Relaxed structures from a DFT study of the etch step (*Ge)2SiF2 + HF(g) → (*Ge)SiF3 + *GeH (HF breaking the Si-Ge back bond; once the site has reacted with 1 F2; Ge in place of three of the site's Si neighbours) on Si(100)-(2×1), with one F on each dimer atom

They can include metastable forms and reference structures, such as a clean host or a free molecule. Learned potentials proposed many of the starting structures, and made any amorphous part.

A slab (F11Ge3H17Si53), relaxed in r2SCAN+rVV10 with the first 32 atoms held:
84
Lattice="10.8715 0 0 0 10.8715 0 0 0 25" pbc="T T F"
H 0.806 0.806 6.004
H 6.24 0.804 6
H 1.912 1.912 6.004
H 7.35 1.914 6
H 3.523 3.523 6.004
H 8.957 3.522 6
H 4.63 4.63 6.004
H 10.068 4.632 6
H 0.804 6.24 6
H 6.241 6.241 6.004
H 1.914 7.35 6
H 7.348 7.348 6.004
H 3.522 8.957 6
H 8.959 8.959 6.004
H 4.632 10.068 6
H 10.066 10.066 6.004
Si 0 0 6.927
Si 5.436 0 6.927
Si 2.718 2.718 6.927
Si 8.154 2.718 6.927
Si 0 5.436 6.927
Si 5.436 5.436 6.927
Si 2.718 8.154 6.927
Si 8.154 8.154 6.927
Si 4.077 1.359 8.286
Si 9.513 1.359 8.286
Si 1.359 4.077 8.286
Si 6.795 4.077 8.286
Si 4.077 6.795 8.286
Si 9.513 6.795 8.286
Si 1.359 9.513 8.286
Si 6.795 9.513 8.286
Si 8.137 0.016 9.65
Si 5.46 2.693 9.643
Si 10.864 2.735 9.636
Si 8.161 5.424 9.639
Si 2.695 5.456 9.648
Si 0.018 8.134 9.648
Si 5.422 8.16 9.636
Si 2.729 10.869 9.641
Si 4.081 4.071 10.927
Si 9.511 9.508 10.947
Si 1.369 1.382 10.957
Si 9.519 4.083 11.029
Si 6.787 6.791 10.954
Si 4.072 9.505 11.025
Si 6.795 1.359 11.077
Si 1.354 6.79 11.078
Si 0.004 0.011 12.264
Si 2.741 2.747 12.294
Si 5.427 5.405 12.271
Si 8.149 8.146 12.286
Si 8.195 2.728 12.432
Si 10.831 5.437 12.448
Si 2.721 8.178 12.43
Si 5.428 10.829 12.429
Si 3.966 1.315 13.685
Si 9.553 1.292 13.732
Si 6.837 4.191 13.687
Si 1.286 9.548 13.717
Si 6.856 9.474 13.742
Ge 1.366 4.019 13.792
Ge 4.162 6.773 13.753
Si 9.463 6.853 13.76
Ge 5.517 2.636 14.912
Si 10.35 8.677 14.935
Si 8.654 10.372 14.943
Si 2.195 0.439 14.957
Si 0.48 2.138 14.964
Si 7.672 5.966 14.985
Si 5.984 7.691 14.979
Si 2.556 5.629 15.074
F 1.562 6.846 15.363
F 6.699 1.472 15.493
F 10.708 5.098 16.327
F 2.624 0.054 16.448
F 4.884 3.26 16.393
F 0.08 2.494 16.496
F 3.019 5.126 16.494
F 7.96 5.516 16.49
F 5.566 8.073 16.474
F 10.648 8.413 16.483
F 8.407 10.64 16.498
H 10.616 4.29 16.782

A slab (F11Ge3H17Si53), relaxed in r2SCAN+rVV10 with the first 32 atoms held:
84
Lattice="10.8715 0 0 0 10.8715 0 0 0 25" pbc="T T F"
H 0.806 0.806 6.004
H 6.24 0.804 6
H 1.912 1.912 6.004
H 7.35 1.914 6
H 3.523 3.523 6.004
H 8.957 3.522 6
H 4.63 4.63 6.004
H 10.068 4.632 6
H 0.804 6.24 6
H 6.241 6.241 6.004
H 1.914 7.35 6
H 7.348 7.348 6.004
H 3.522 8.957 6
H 8.959 8.959 6.004
H 4.632 10.068 6
H 10.066 10.066 6.004
Si 0 0 6.927
Si 5.436 0 6.927
Si 2.718 2.718 6.927
Si 8.154 2.718 6.927
Si 0 5.436 6.927
Si 5.436 5.436 6.927
Si 2.718 8.154 6.927
Si 8.154 8.154 6.927
Si 4.077 1.359 8.286
Si 9.513 1.359 8.286
Si 1.359 4.077 8.286
Si 6.795 4.077 8.286
Si 4.077 6.795 8.286
Si 9.513 6.795 8.286
Si 1.359 9.513 8.286
Si 6.795 9.513 8.286
Si 5.461 2.694 9.642
Si 10.865 2.731 9.636
Si 8.156 5.424 9.641
Si 2.698 5.458 9.648
Si 0.02 8.136 9.648
Si 5.419 8.161 9.637
Si 2.729 10.864 9.639
Si 8.138 0.018 9.65
Si 4.084 4.073 10.928
Si 9.518 9.515 10.946
Si 1.364 1.366 10.953
Si 9.518 4.081 11.025
Si 6.772 6.784 10.957
Si 4.071 9.508 11.03
Si 6.795 1.359 11.077
Si 1.363 6.8 11.077
Si 0.007 0.006 12.285
Si 2.75 2.725 12.27
Si 5.406 5.414 12.295
Si 8.145 8.149 12.263
Si 8.195 2.726 12.431
Si 10.846 5.433 12.428
Si 2.717 8.194 12.448
Si 5.426 10.832 12.433
Si 3.963 1.317 13.691
Si 9.551 1.298 13.743
Ge 1.38 3.992 13.748
Si 6.837 4.189 13.687
Si 9.478 6.868 13.717
Si 6.863 9.472 13.729
Ge 4.134 6.789 13.793
Si 1.3 9.563 13.758
Ge 5.523 2.632 14.917
Si 10.349 8.675 14.935
Si 8.653 10.371 14.944
Si 2.186 0.481 14.986
Si 0.462 2.172 14.979
Si 7.715 5.96 14.958
Si 6.016 7.677 14.963
Si 2.528 5.589 15.072
F 1.315 6.581 15.381
F 6.696 1.442 15.465
F 3.062 8.299 16.334
F 4.928 3.239 16.42
F 8.101 5.532 16.449
F 2.634 0.184 16.491
F 0.082 2.595 16.473
F 3.047 5.105 16.48
F 5.665 8.087 16.495
F 10.615 8.377 16.482
F 8.384 10.615 16.499
H 3.871 8.415 16.781

A slab (F11Ge3H17Si53), relaxed in r2SCAN+rVV10 with the first 32 atoms held:
84
Lattice="10.8715 0 0 0 10.8715 0 0 0 25" pbc="T T F"
H 0.806 0.806 6.004
H 6.24 0.804 6
H 1.912 1.912 6.004
H 7.35 1.914 6
H 3.523 3.523 6.004
H 8.957 3.522 6
H 4.63 4.63 6.004
H 10.068 4.632 6
H 0.804 6.24 6
H 6.241 6.241 6.004
H 1.914 7.35 6
H 7.348 7.348 6.004
H 3.522 8.957 6
H 8.959 8.959 6.004
H 4.632 10.068 6
H 10.066 10.066 6.004
Si 0 0 6.927
Si 5.436 0 6.927
Si 2.718 2.718 6.927
Si 8.154 2.718 6.927
Si 0 5.436 6.927
Si 5.436 5.436 6.927
Si 2.718 8.154 6.927
Si 8.154 8.154 6.927
Si 4.077 1.359 8.286
Si 9.513 1.359 8.286
Si 1.359 4.077 8.286
Si 6.795 4.077 8.286
Si 4.077 6.795 8.286
Si 9.513 6.795 8.286
Si 1.359 9.513 8.286
Si 6.795 9.513 8.286
Si 8.134 0.018 9.647
Si -0.001 2.73 9.641
Si 5.452 2.691 9.643
Si 8.175 5.418 9.621
Si 2.697 5.452 9.648
Si 0.017 8.13 9.646
Si 5.416 8.169 9.633
Si 2.724 0.006 9.663
Si 4.095 4.087 10.936
Si 6.827 6.813 10.906
Si 9.525 9.523 10.938
Si 1.384 1.418 11.001
Si 9.507 4.065 11.021
Si 4.053 9.488 11.046
Si 6.779 1.347 11.073
Si 1.339 6.772 11.074
Si 5.498 5.431 12.208
Si 0.012 0.007 12.274
Si 8.15 8.17 12.268
Si 8.183 2.706 12.423
Si 2.769 2.798 12.358
Si 10.805 5.423 12.438
Si 2.693 8.138 12.448
Si 5.407 10.828 12.439
Si 9.501 1.242 13.726
Si 3.965 1.318 13.72
Si 6.843 4.187 13.662
Ge 4.203 6.749 13.688
Si 9.441 6.856 13.731
Si 6.818 9.445 13.74
Si 1.282 9.53 13.732
Ge 1.28 3.998 13.83
H 3.544 5.609 14.472
Ge 5.463 2.718 14.92
Si 10.329 8.663 14.932
Si 8.606 10.337 14.944
Si 2.172 0.433 14.964
Si 0.405 2.079 14.96
Si 7.673 5.951 14.976
Si 5.965 7.653 14.98
F 1.819 6.85 15.593
F 6.583 1.647 15.731
Si 1.463 5.316 15.797
F 4.668 3.568 16.205
F 10.821 5.336 16.258
F 2.594 0.058 16.459
F 0.066 2.467 16.477
F 8.019 5.51 16.468
F 5.543 8.047 16.469
F 10.632 8.356 16.472
F 8.34 10.631 16.488
F 2.337 4.773 16.973

A slab (F11Ge3H17Si53), relaxed in r2SCAN+rVV10 with the first 32 atoms held:
84
Lattice="10.8715 0 0 0 10.8715 0 0 0 25" pbc="T T F"
H 0.806 0.806 6.004
H 6.24 0.804 6
H 1.912 1.912 6.004
H 7.35 1.914 6
H 3.523 3.523 6.004
H 8.958 3.522 6
H 4.63 4.63 6.004
H 10.068 4.632 6
H 0.804 6.24 6
H 6.241 6.241 6.004
H 7.348 7.348 6.004
H 1.914 7.35 6
H 3.522 8.958 6
H 8.959 8.959 6.004
H 4.632 10.068 6
H 10.066 10.066 6.004
Si 0 0 6.927
Si 5.436 0 6.927
Si 2.718 2.718 6.927
Si 8.154 2.718 6.927
Si 0 5.436 6.927
Si 5.436 5.436 6.927
Si 2.718 8.154 6.927
Si 8.154 8.154 6.927
Si 4.077 1.359 8.286
Si 9.513 1.359 8.286
Si 1.359 4.077 8.286
Si 6.795 4.077 8.286
Si 4.077 6.795 8.286
Si 9.513 6.795 8.286
Si 1.359 9.513 8.286
Si 6.795 9.513 8.286
Si 8.134 0.018 9.648
Si 0 2.73 9.641
Si 5.452 2.692 9.643
Si 8.176 5.418 9.621
Si 2.697 5.453 9.648
Si 0.017 8.131 9.646
Si 5.416 8.17 9.632
Si 2.724 0.007 9.663
Si 4.095 4.087 10.935
Si 6.828 6.814 10.905
Si 9.525 9.523 10.938
Si 1.384 1.418 11.001
Si 9.506 4.065 11.021
Si 4.053 9.488 11.047
Si 6.779 1.348 11.074
Si 1.339 6.772 11.074
Si 5.498 5.432 12.207
Si 0.012 0.008 12.274
Si 8.15 8.171 12.267
Si 8.183 2.706 12.424
Si 2.768 2.799 12.358
Si 10.804 5.424 12.437
Si 2.693 8.138 12.449
Si 5.407 10.829 12.439
Si 9.5 1.241 13.727
Si 3.964 1.319 13.721
Si 6.843 4.189 13.662
Ge 4.203 6.749 13.688
Si 9.441 6.856 13.73
Si 6.818 9.445 13.739
Si 1.282 9.53 13.732
Ge 1.278 3.999 13.827
H 3.545 5.604 14.467
Ge 5.469 2.713 14.919
Si 10.33 8.663 14.931
Si 8.606 10.337 14.945
Si 2.17 0.434 14.964
Si 0.404 2.08 14.959
Si 7.673 5.952 14.975
Si 5.965 7.654 14.98
F 1.826 6.849 15.597
F 6.604 1.628 15.695
Si 1.467 5.314 15.795
F 4.699 3.54 16.233
F 10.829 5.335 16.265
F 2.592 0.06 16.458
F 0.068 2.468 16.477
F 8.021 5.51 16.467
F 5.544 8.048 16.468
F 10.633 8.353 16.47
F 8.343 10.626 16.491
F 2.35 4.76 16.961
